Relaxed structures: I-4 Ni3P(100) on I4/mcm Ba3TiS5(001)

2 cells of Ni3P(100) on 1 of Ba3TiS5(001), with [001] along [100]; the film is strained by −2.4% and −4.7% in the plane and +5.3% along its normal. The learned potential PET-MAD placed the film on the substrate, for up to three pairs of terminations. DFT then relaxed up to 6 Å on each side of the interface, with the rest of the substrate held and the rest of the film rigid, and the same atoms of each slab alone.

The interface (18 Ba, 72 Ni, 24 P, 30 S and 6 Ti atoms), relaxed in r2SCAN+rVV10:
150
Lattice="8.4275 0 0 0 8.4275 0 0 0 50.4" pbc="T T F"
S 3.976 4.101 6.988
Ba 3.47 6.873 7.264
Ba 1.348 3.05 7.375
S 2.66 0.915 9.128
S 1.265 5.568 9.169
S 7.304 2.8 9.315
S 5.559 7.115 9.378
Ti 0.041 4.239 10.555
Ba 4.325 4.189 10.579
Ti 4.16 8.4 10.561
Ba 8.389 0.002 10.867
S 5.363 1.309 11.92
S 1.359 3.022 11.922
S 7.19 5.414 11.991
S 2.994 7.146 12.002
S 0 0 14.055
Ba 2.854 1.36 14.055
Ba 7.067 2.854 14.055
S 4.214 4.214 14.055
Ba 1.36 5.574 14.055
Ba 5.574 7.067 14.055
S 5.47 1.257 16.163
S 1.257 2.957 16.163
S 7.171 5.47 16.163
S 2.957 7.171 16.163
Ba 0 0 17.523
Ti 4.214 0 17.523
Ti 0 4.214 17.523
Ba 4.214 4.214 17.523
S 2.957 1.257 18.882
S 7.171 2.957 18.882
S 1.257 5.47 18.882
S 5.47 7.171 18.882
S 0 0 20.99
Ba 5.574 1.36 20.99
Ba 1.36 2.854 20.99
S 4.214 4.214 20.99
Ba 7.067 5.574 20.99
Ba 2.854 7.067 20.99
S 2.946 1.245 23.057
S 7.25 2.966 23.088
S 1.284 5.452 23.074
S 5.385 7.167 23.105
Ba 4.272 4.185 24.193
Ba 8.381 8.403 24.205
Ti 4.15 0.019 24.515
Ti 0.062 4.221 24.514
S 5.454 1.396 25.688
S 7.218 5.593 25.713
S 1.481 3.082 25.893
S 2.707 7.375 25.908
Ba 3.298 1.404 27.875
Ba 1.031 5.503 27.875
S 3.768 4.078 29.397
P 6.961 7.32 29.944
P 2.71 7.418 30.029
Ni 0.616 8.04 30.205
Ni 4.851 7.99 30.193
Ni 5.876 4.3 30.577
Ni 1.747 4.197 30.673
Ni 3.847 5.728 30.825
Ni 6.898 0.871 30.946
Ni 8.108 5.678 30.851
Ni 2.664 0.898 31.078
Ni 8.093 3.177 31.288
Ni 3.886 3.098 31.359
P 0.56 1.232 31.628
P 4.847 1.169 31.619
Ni 6.025 6.558 31.842
Ni 1.769 6.546 31.87
P 6.942 4.633 32.4
P 2.747 4.653 32.507
Ni 3.879 7.723 32.463
Ni 8.094 7.77 32.473
Ni 6.006 2.665 32.73
Ni 1.76 2.671 32.775
Ni 0.585 4.803 33.182
Ni 4.831 4.816 33.202
Ni 6.007 0.223 33.346
Ni 1.793 0.22 33.396
Ni 3.833 1.692 33.541
Ni 8.038 1.68 33.593
Ni 7.08 6.149 34.127
P 0.776 6.88 34.072
P 5.006 6.89 34.08
Ni 2.88 6.164 34.155
P 4.97 3.096 34.747
Ni 2.845 3.808 34.73
Ni 7.052 3.807 34.713
P 0.746 3.108 34.763
Ni 3.86 8.377 35.185
Ni 8.072 8.356 35.2
Ni 1.837 1.417 35.491
Ni 6.052 1.405 35.477
Ni 0.612 5.189 35.623
Ni 4.829 5.183 35.638
Ni 1.814 7.341 36.014
Ni 6.028 7.341 36.014
P 2.763 5.383 36.404
P 6.977 5.383 36.404
Ni 3.892 2.264 36.466
Ni 8.105 2.264 36.466
Ni 1.793 3.538 37.04
Ni 6.007 3.538 37.04
P 0.652 0.404 37.1
P 4.866 0.404 37.1
Ni 3.91 6.875 37.488
Ni 8.124 6.875 37.488
Ni 2.724 0.58 37.864
Ni 6.938 0.58 37.864
Ni 3.954 4.384 38.025
Ni 8.168 4.384 38.025
Ni 1.75 5.857 38.299
Ni 5.963 5.857 38.299
P 2.873 2.684 38.736
P 7.087 2.684 38.736
Ni 0.751 1.974 38.786
Ni 4.965 1.974 38.786
P 2.904 7.319 39.427
P 7.118 7.319 39.427
Ni 0.784 8.049 39.35
Ni 4.998 8.049 39.35
Ni 1.745 4.113 39.92
Ni 5.958 4.113 39.92
Ni 3.914 5.558 40.126
Ni 8.128 5.558 40.126
Ni 2.756 0.982 40.258
Ni 6.969 0.982 40.258
Ni 3.899 3.128 40.745
Ni 8.112 3.128 40.745
P 0.678 1.158 40.997
P 4.892 1.158 40.997
Ni 1.772 6.43 41.015
Ni 5.986 6.43 41.015
Ni 3.894 7.665 41.597
Ni 8.108 7.665 41.597
P 2.722 4.553 41.908
P 6.936 4.553 41.908
Ni 1.784 2.611 42.131
Ni 5.998 2.611 42.131
Ni 0.591 4.883 42.521
Ni 4.804 4.883 42.521
Ni 1.782 0.124 42.58
Ni 5.996 0.124 42.58
Ni 3.804 1.465 42.752
Ni 8.018 1.465 42.752
Ni 2.758 6.234 43.273
Ni 6.972 6.234 43.273
P 0.648 6.9 43.441
P 4.862 6.9 43.441

The strained slab of I-4 Ni3P(100) alone (72 Ni and 24 P atoms), relaxed in r2SCAN+rVV10:
96
Lattice="8.4275 0 0 0 8.4275 0 0 0 26.88" pbc="T T F"
P 2.736 7.304 6.715
P 6.95 7.303 6.715
Ni 0.628 7.961 6.883
Ni 4.842 7.961 6.882
Ni 1.678 4.281 7.428
Ni 5.891 4.282 7.427
Ni 3.868 5.651 7.577
Ni 8.082 5.651 7.577
Ni 2.672 0.874 7.657
Ni 6.886 0.873 7.657
Ni 3.865 3.172 8.048
Ni 8.078 3.172 8.048
P 0.585 1.216 8.245
P 4.799 1.216 8.244
Ni 1.772 6.545 8.562
Ni 5.986 6.545 8.562
Ni 3.872 7.763 9.15
P 2.76 4.647 9.18
P 6.973 4.647 9.18
Ni 8.086 7.763 9.151
Ni 1.756 2.667 9.413
Ni 5.97 2.667 9.413
Ni 0.617 4.806 9.91
Ni 4.831 4.806 9.91
Ni 1.783 0.237 10.023
Ni 5.997 0.238 10.022
Ni 3.821 1.678 10.232
Ni 8.034 1.679 10.232
Ni 2.876 6.165 10.839
Ni 7.089 6.165 10.839
P 0.785 6.899 10.761
P 4.998 6.899 10.761
P 0.733 3.089 11.438
P 4.947 3.089 11.438
Ni 2.824 3.799 11.402
Ni 7.038 3.799 11.402
Ni 3.848 8.368 11.876
Ni 8.061 8.368 11.876
Ni 1.825 1.403 12.163
Ni 6.039 1.403 12.163
Ni 0.597 5.184 12.328
Ni 4.811 5.183 12.328
Ni 1.8 7.339 12.701
Ni 6.014 7.339 12.701
P 2.75 5.381 13.092
P 6.963 5.381 13.092
Ni 3.878 2.262 13.154
Ni 8.092 2.262 13.154
Ni 1.78 3.535 13.728
Ni 5.994 3.535 13.728
P 0.639 0.402 13.788
P 4.852 0.402 13.788
Ni 3.896 6.873 14.176
Ni 8.11 6.873 14.176
Ni 2.711 0.578 14.551
Ni 6.924 0.578 14.551
Ni 3.94 4.381 14.712
Ni 8.154 4.381 14.712
Ni 1.736 5.855 14.986
Ni 5.95 5.855 14.986
P 2.86 2.682 15.423
P 7.073 2.682 15.423
Ni 0.738 1.972 15.474
Ni 4.951 1.972 15.474
Ni 0.771 8.047 16.038
Ni 4.985 8.047 16.038
P 2.89 7.317 16.115
P 7.104 7.317 16.115
Ni 1.731 4.111 16.608
Ni 5.945 4.111 16.608
Ni 3.901 5.556 16.813
Ni 8.114 5.556 16.813
Ni 2.742 0.98 16.946
Ni 6.956 0.98 16.946
Ni 3.885 3.126 17.433
Ni 8.099 3.126 17.433
P 0.665 1.156 17.684
P 4.879 1.156 17.684
Ni 1.759 6.428 17.703
Ni 5.972 6.428 17.703
Ni 3.88 7.663 18.285
Ni 8.094 7.663 18.285
P 2.709 4.55 18.596
P 6.922 4.55 18.596
Ni 1.77 2.608 18.819
Ni 5.984 2.608 18.819
Ni 0.577 4.881 19.209
Ni 4.791 4.881 19.209
Ni 1.769 0.122 19.268
Ni 5.982 0.122 19.268
Ni 3.791 1.463 19.44
Ni 8.005 1.463 19.44
Ni 2.744 6.232 19.961
Ni 6.958 6.232 19.961
P 0.634 6.898 20.128
P 4.848 6.898 20.128

The interface (18 Ba, 72 Ni, 24 P, 30 S and 6 Ti atoms), relaxed in r2SCAN+rVV10:
150
Lattice="8.4275 0 0 0 8.4275 0 0 0 50.4" pbc="T T F"
S 3.976 4.101 7.232
Ba 3.47 6.873 7.509
Ba 1.348 3.05 7.62
S 2.66 0.915 9.373
S 1.265 5.568 9.414
S 7.304 2.8 9.559
S 5.559 7.115 9.623
Ti 0.041 4.239 10.8
Ba 4.325 4.189 10.823
Ti 4.16 8.4 10.806
Ba 8.389 0.002 11.112
S 5.363 1.309 12.165
S 1.359 3.022 12.166
S 7.19 5.414 12.236
S 2.994 7.146 12.246
S 0 0 14.3
Ba 2.854 1.36 14.3
Ba 7.067 2.854 14.3
S 4.214 4.214 14.3
Ba 1.36 5.574 14.3
Ba 5.574 7.067 14.3
S 5.47 1.257 16.408
S 1.257 2.957 16.408
S 7.171 5.47 16.408
S 2.957 7.171 16.408
Ba 0 0 17.767
Ti 4.214 0 17.767
Ti 0 4.214 17.767
Ba 4.214 4.214 17.767
S 2.957 1.257 19.127
S 7.171 2.957 19.127
S 1.257 5.47 19.127
S 5.47 7.171 19.127
S 0 0 21.234
Ba 5.574 1.36 21.234
Ba 1.36 2.854 21.234
S 4.214 4.214 21.234
Ba 7.067 5.574 21.234
Ba 2.854 7.067 21.234
S 2.98 1.235 23.3
S 1.282 5.418 23.32
S 7.211 2.969 23.366
S 5.419 7.131 23.353
Ba 4.288 4.153 24.543
Ba 8.375 8.381 24.453
Ti 4.174 8.405 24.738
Ti 0.063 4.201 24.779
S 5.449 1.296 25.991
S 7.311 5.591 26.045
S 1.446 2.975 26.122
S 2.716 7.275 26.082
Ba 3.155 1.196 28.052
Ba 1.272 5.409 28.114
S 4.382 4.317 28.378
Ni 6.307 4.106 29.346
Ni 4.773 6.032 29.655
P 7.545 2.311 30.016
Ni 5.892 1.088 30.143
Ni 4.204 3.209 30.244
P 7.055 6.105 30.253
Ni 7.953 8.166 30.544
Ni 8.249 4.244 30.655
P 2.992 6.401 30.889
Ni 2.074 8.389 31.083
P 2.69 2.063 31.201
Ni 2.195 4.271 31.192
Ni 5.747 7.373 31.485
Ni 6.101 3.13 31.649
Ni 0.577 2.119 31.743
Ni 0.835 6.344 31.726
Ni 4.412 0.988 31.925
Ni 4.508 5.161 31.923
Ni 6.928 0.924 32.435
Ni 7.008 5.293 32.412
P 0.47 8.398 32.602
P 0.564 4.264 32.719
Ni 3.56 7.304 32.842
Ni 3.638 3.123 32.91
Ni 2.268 1.032 33.353
P 5.51 2.146 33.508
Ni 2.354 5.242 33.464
P 5.468 6.386 33.471
Ni 7.492 3.102 33.828
Ni 7.443 7.314 33.83
Ni 5.286 0.049 34.231
Ni 5.36 4.309 34.232
Ni 1.453 7.294 34.31
Ni 1.497 3.066 34.371
Ni 0.016 1.021 34.6
Ni 0.018 5.259 34.642
P 3.189 8.332 35.027
Ni 3.932 1.999 35.127
P 3.252 4.117 35.06
Ni 3.95 6.255 35.134
Ni 6.291 2.048 35.749
Ni 6.291 6.261 35.749
P 6.991 4.139 35.814
P 6.991 8.353 35.814
Ni 1.797 1.057 36.205
Ni 1.797 5.271 36.205
Ni 0.303 3.083 36.484
Ni 0.303 7.296 36.484
Ni 4.912 0.086 36.649
Ni 4.912 4.3 36.649
Ni 2.79 3.109 37.022
Ni 2.79 7.323 37.022
P 4.748 2.16 37.413
P 4.748 6.374 37.413
Ni 7.867 1.032 37.475
Ni 7.867 5.245 37.475
Ni 6.626 3.125 38.045
Ni 6.626 7.339 38.045
P 1.274 0.054 38.114
P 1.274 4.268 38.114
Ni 3.242 1.019 38.465
Ni 3.242 5.233 38.465
Ni 1.07 2.2 38.887
Ni 1.07 6.414 38.887
Ni 5.781 0.976 38.991
Ni 5.781 5.189 38.991
Ni 4.253 3.182 39.275
Ni 4.253 7.396 39.275
P 7.45 2.081 39.806
Ni 8.139 4.199 39.8
P 7.45 6.295 39.806
Ni 8.139 8.412 39.8
Ni 2.04 4.177 40.335
Ni 2.04 8.391 40.335
P 2.752 2.048 40.395
P 2.752 6.261 40.395
Ni 5.978 3.224 40.881
Ni 5.978 7.438 40.881
Ni 4.534 1.033 41.012
Ni 4.534 5.247 41.012
Ni 0.759 2.273 41.38
Ni 0.759 6.487 41.38
Ni 7.023 1.109 41.752
Ni 7.023 5.322 41.752
Ni 3.622 3.134 41.99
Ni 3.622 7.348 41.99
P 0.647 0.187 42.249
P 0.647 4.401 42.249
Ni 2.615 0.985 42.543
Ni 2.615 5.199 42.543
P 5.386 2.229 42.886
Ni 7.412 3.228 42.878
P 5.386 6.443 42.886
Ni 7.412 7.441 42.878
Ni 5.221 0.162 43.193
Ni 5.221 4.375 43.193

The strained slab of I-4 Ni3P(100) alone (72 Ni and 24 P atoms), relaxed in r2SCAN+rVV10:
96
Lattice="8.4275 0 0 0 8.4275 0 0 0 26.88" pbc="T T F"
Ni 5.807 0.943 6.879
Ni 5.807 5.156 6.879
Ni 4.381 3.102 7.03
Ni 4.38 7.316 7.03
P 7.534 2.073 7.053
P 7.534 6.287 7.053
Ni 8.167 4.128 7.347
Ni 8.168 8.341 7.347
P 2.809 1.936 7.677
P 2.809 6.15 7.678
Ni 2.165 4.1 7.889
Ni 2.165 8.313 7.889
Ni 6.129 3.115 8.427
Ni 6.129 7.328 8.427
Ni 0.782 2.069 8.554
Ni 0.782 6.282 8.554
Ni 4.451 0.882 8.685
Ni 4.451 5.096 8.685
Ni 7.048 0.981 9.207
Ni 7.048 5.195 9.207
P 0.577 4.151 9.45
P 0.577 8.365 9.45
Ni 3.613 2.993 9.599
Ni 3.614 7.207 9.599
Ni 2.384 0.919 10.178
Ni 2.384 5.133 10.178
P 5.506 2.071 10.261
P 5.507 6.285 10.262
Ni 7.505 3.039 10.605
Ni 7.505 7.253 10.605
Ni 5.342 4.195 10.998
Ni 5.342 8.409 10.998
Ni 1.52 2.976 11.121
Ni 1.52 7.19 11.121
Ni 0.057 0.956 11.397
Ni 0.057 5.17 11.397
P 3.253 4.032 11.827
P 3.253 8.246 11.827
Ni 3.968 1.942 11.895
Ni 3.967 6.156 11.895
Ni 6.32 1.965 12.521
Ni 6.32 6.179 12.521
P 7.02 4.057 12.586
P 7.02 8.27 12.586
Ni 1.826 0.975 12.977
Ni 1.826 5.189 12.977
Ni 0.333 3 13.256
Ni 0.333 7.214 13.256
Ni 4.941 0.004 13.421
Ni 4.941 4.218 13.421
Ni 2.819 3.027 13.794
Ni 2.819 7.241 13.794
Ni 7.896 0.949 14.247
P 4.777 2.078 14.184
Ni 7.896 5.163 14.247
P 4.777 6.292 14.184
Ni 6.655 3.043 14.817
Ni 6.655 7.257 14.817
P 1.303 4.186 14.886
P 1.303 8.399 14.886
Ni 3.271 0.937 15.237
Ni 3.271 5.151 15.237
Ni 1.099 2.118 15.658
Ni 1.099 6.332 15.658
Ni 5.81 0.893 15.762
Ni 5.81 5.107 15.762
Ni 4.282 3.1 16.047
Ni 4.282 7.314 16.047
P 7.479 1.999 16.578
Ni 8.168 4.116 16.572
P 7.479 6.212 16.578
Ni 8.168 8.33 16.572
Ni 2.069 4.095 17.107
Ni 2.069 8.309 17.107
P 2.781 1.965 17.167
P 2.781 6.179 17.167
Ni 6.007 3.142 17.653
Ni 6.007 7.356 17.653
Ni 4.563 0.951 17.784
Ni 4.563 5.165 17.784
Ni 0.788 2.191 18.152
Ni 0.788 6.405 18.152
Ni 7.052 1.026 18.524
Ni 7.052 5.24 18.524
Ni 3.651 3.052 18.761
Ni 3.651 7.266 18.761
P 0.676 0.105 19.021
P 0.676 4.319 19.021
Ni 2.644 0.903 19.315
Ni 2.644 5.116 19.315
Ni 7.441 3.145 19.65
Ni 7.441 7.359 19.65
P 5.415 2.147 19.658
P 5.415 6.36 19.658
Ni 5.25 0.079 19.965
Ni 5.25 4.293 19.965

The interface (18 Ba, 72 Ni, 24 P, 30 S and 6 Ti atoms), relaxed in r2SCAN+rVV10:
150
Lattice="8.4275 0 0 0 8.4275 0 0 0 50.4" pbc="T T F"
S 3.976 4.101 7.303
Ba 3.47 6.873 7.579
Ba 1.348 3.05 7.69
S 2.66 0.915 9.443
S 1.265 5.568 9.484
S 7.304 2.8 9.629
S 5.559 7.115 9.693
Ti 0.041 4.239 10.87
Ba 4.325 4.189 10.894
Ti 4.16 8.4 10.876
Ba 8.389 0.002 11.182
S 5.363 1.309 12.235
S 1.359 3.022 12.237
S 7.19 5.414 12.306
S 2.994 7.146 12.317
S 0 0 14.37
Ba 2.854 1.36 14.37
Ba 7.067 2.854 14.37
S 4.214 4.214 14.37
Ba 1.36 5.574 14.37
Ba 5.574 7.067 14.37
S 5.47 1.257 16.478
S 1.257 2.957 16.478
S 7.171 5.47 16.478
S 2.957 7.171 16.478
Ba 0 0 17.838
Ti 4.214 0 17.838
Ti 0 4.214 17.838
Ba 4.214 4.214 17.838
S 2.957 1.257 19.197
S 7.171 2.957 19.197
S 1.257 5.47 19.197
S 5.47 7.171 19.197
S 0 0 21.305
Ba 5.574 1.36 21.305
Ba 1.36 2.854 21.305
S 4.214 4.214 21.305
Ba 7.067 5.574 21.305
Ba 2.854 7.067 21.305
S 2.968 1.252 23.371
S 7.207 2.975 23.418
S 1.275 5.428 23.378
S 5.415 7.164 23.403
Ba 8.376 8.405 24.508
Ba 4.262 4.18 24.561
Ti 4.179 0.007 24.807
Ti 0.038 4.223 24.834
S 5.443 1.344 26.052
S 7.26 5.627 26.065
S 2.732 7.288 26.137
S 1.418 3.026 26.192
Ba 3.147 1.236 28.143
Ba 1.193 5.512 28.138
S 3.898 4.181 29.023
Ni 5.899 3.935 29.878
Ni 5.808 8.15 29.959
Ni 8.024 0.904 30.275
P 6.024 1.853 30.364
P 6.079 6.108 30.377
Ni 8.008 5.1 30.486
Ni 3.235 7.389 30.616
Ni 3.054 3.1 30.729
P 1.256 8.125 30.831
Ni 4.194 5.236 31.068
P 1.14 3.896 31.17
Ni 4.264 0.971 31.264
Ni 7.57 2.985 31.539
Ni 7.657 7.267 31.501
Ni 1.278 1.747 31.877
Ni 1.379 6.111 31.858
Ni 5.102 3.116 32.167
Ni 5.137 7.279 32.16
Ni 6.582 0.879 32.37
Ni 6.528 5.128 32.415
P 3.317 2.057 32.828
P 3.381 6.26 32.811
Ni 2.626 4.183 32.92
Ni 2.597 8.327 32.871
P 8.017 2.017 33.51
Ni 0.271 4.121 33.467
P 8.032 6.253 33.459
Ni 0.278 8.338 33.512
Ni 4.822 0.923 33.952
Ni 4.802 5.12 33.997
Ni 6.327 7.327 34.246
Ni 6.313 3.115 34.253
Ni 1.653 1.896 34.37
Ni 1.651 6.112 34.362
Ni 3.799 3.075 34.784
Ni 3.813 7.302 34.767
P 1.835 4.045 35.147
P 1.848 8.254 35.143
Ni 7.168 0.971 35.236
Ni 7.181 5.193 35.214
Ni 0.008 3.074 35.796
Ni 0.008 7.287 35.796
P 5.302 1.932 35.856
P 5.302 6.146 35.856
Ni 3.346 0.976 36.244
Ni 3.346 5.19 36.244
Ni 5.478 4.004 36.619
Ni 5.478 8.218 36.619
Ni 0.862 1.021 36.785
Ni 0.862 5.235 36.785
Ni 2.375 3.037 37.059
Ni 2.375 7.251 37.059
Ni 6.853 2.057 37.516
P 7.559 4.177 37.458
Ni 6.853 6.271 37.516
P 7.559 8.39 37.458
Ni 4.513 2.075 38.123
Ni 4.513 6.288 38.123
P 3.804 4.198 38.209
P 3.804 8.412 38.209
Ni 0.591 3.046 38.613
Ni 0.591 7.259 38.613
Ni 2.06 1.03 38.896
Ni 2.06 5.244 38.896
Ni 5.887 4.032 39.03
Ni 5.887 8.246 39.03
Ni 8.051 0.972 39.414
Ni 8.051 5.186 39.414
P 6.048 1.94 39.761
Ni 2.904 3.073 39.82
P 6.048 6.154 39.761
Ni 2.904 7.287 39.82
Ni 4.151 1.009 40.396
Ni 4.151 5.223 40.396
P 1.107 4.066 40.555
P 1.107 8.28 40.555
Ni 7.578 3.038 40.794
Ni 7.578 7.252 40.794
Ni 4.977 3.136 41.325
Ni 4.977 7.35 41.325
Ni 1.306 1.935 41.456
Ni 1.306 6.149 41.456
Ni 6.649 0.9 41.597
Ni 6.649 5.114 41.597
Ni 2.696 4.122 42.114
Ni 2.696 8.335 42.114
P 3.345 2.065 42.297
P 3.345 6.279 42.297
Ni 0.287 4.081 42.665
Ni 0.287 8.294 42.665
Ni 4.896 0.903 43.007
P 8.069 1.915 42.964
Ni 4.896 5.117 43.007
P 8.069 6.128 42.964
Ni 6.372 3.091 43.127
Ni 6.372 7.305 43.127

The strained slab of I-4 Ni3P(100) alone (72 Ni and 24 P atoms), relaxed in r2SCAN+rVV10:
96
Lattice="8.4275 0 0 0 8.4275 0 0 0 26.88" pbc="T T F"
Ni 5.825 3.884 6.851
Ni 5.825 8.098 6.852
Ni 8.017 0.862 7.16
P 5.985 1.819 7.198
Ni 8.017 5.076 7.16
P 5.985 6.033 7.198
Ni 3.182 3.084 7.572
Ni 3.182 7.298 7.572
P 1.218 3.89 7.82
P 1.219 8.104 7.82
Ni 4.227 0.932 8.096
Ni 4.228 5.145 8.097
Ni 7.631 2.98 8.327
Ni 7.631 7.194 8.327
Ni 1.312 1.79 8.708
Ni 1.312 6.004 8.708
Ni 5.134 3.05 9.052
Ni 5.133 7.264 9.053
Ni 6.584 0.853 9.192
Ni 6.585 5.067 9.192
P 3.33 2.047 9.67
P 3.33 6.261 9.67
Ni 2.594 4.138 9.75
Ni 2.594 8.352 9.75
P 8.014 2.006 10.301
Ni 0.265 4.097 10.322
P 8.014 6.22 10.301
Ni 0.265 8.31 10.322
Ni 4.841 0.918 10.795
Ni 4.841 5.132 10.795
Ni 6.339 3.11 11.109
Ni 6.339 7.324 11.109
Ni 1.647 1.887 11.201
Ni 1.647 6.1 11.201
Ni 3.816 3.078 11.615
Ni 3.815 7.292 11.615
P 1.846 4.035 11.981
P 1.846 8.248 11.981
Ni 7.19 0.972 12.066
Ni 7.19 5.186 12.066
Ni 0.018 3.067 12.636
Ni 0.018 7.28 12.636
P 5.311 1.925 12.695
P 5.311 6.139 12.695
Ni 3.356 0.969 13.084
Ni 3.356 5.183 13.084
Ni 5.488 3.997 13.459
Ni 5.488 8.211 13.459
Ni 0.871 1.014 13.625
Ni 0.871 5.228 13.625
Ni 2.384 3.03 13.899
Ni 2.384 7.244 13.899
P 7.568 4.17 14.297
P 7.568 8.383 14.297
Ni 6.862 2.05 14.356
Ni 6.862 6.264 14.356
Ni 4.522 2.068 14.962
P 3.814 4.191 15.049
Ni 4.522 6.281 14.962
P 3.814 8.405 15.049
Ni 0.601 3.038 15.453
Ni 0.601 7.252 15.453
Ni 2.07 1.023 15.736
Ni 2.07 5.237 15.736
Ni 5.897 4.025 15.87
Ni 5.897 8.239 15.87
Ni 8.061 0.965 16.254
Ni 8.061 5.179 16.254
P 6.058 1.933 16.6
P 6.058 6.147 16.6
Ni 2.913 3.066 16.66
Ni 2.913 7.28 16.66
Ni 4.161 1.002 17.236
Ni 4.161 5.216 17.236
P 1.116 4.059 17.395
P 1.116 8.272 17.395
Ni 7.588 3.031 17.634
Ni 7.588 7.244 17.634
Ni 4.986 3.129 18.165
Ni 4.986 7.343 18.165
Ni 1.315 1.928 18.295
Ni 1.315 6.142 18.295
Ni 6.659 0.893 18.437
Ni 6.659 5.106 18.437
Ni 2.705 4.115 18.954
Ni 2.705 8.328 18.954
P 3.354 2.058 19.136
P 3.354 6.272 19.136
Ni 0.296 4.074 19.505
Ni 0.296 8.287 19.505
Ni 4.905 0.896 19.847
P 8.078 1.908 19.804
Ni 4.905 5.11 19.847
P 8.078 6.121 19.804
Ni 6.381 3.084 19.966
Ni 6.381 7.298 19.966
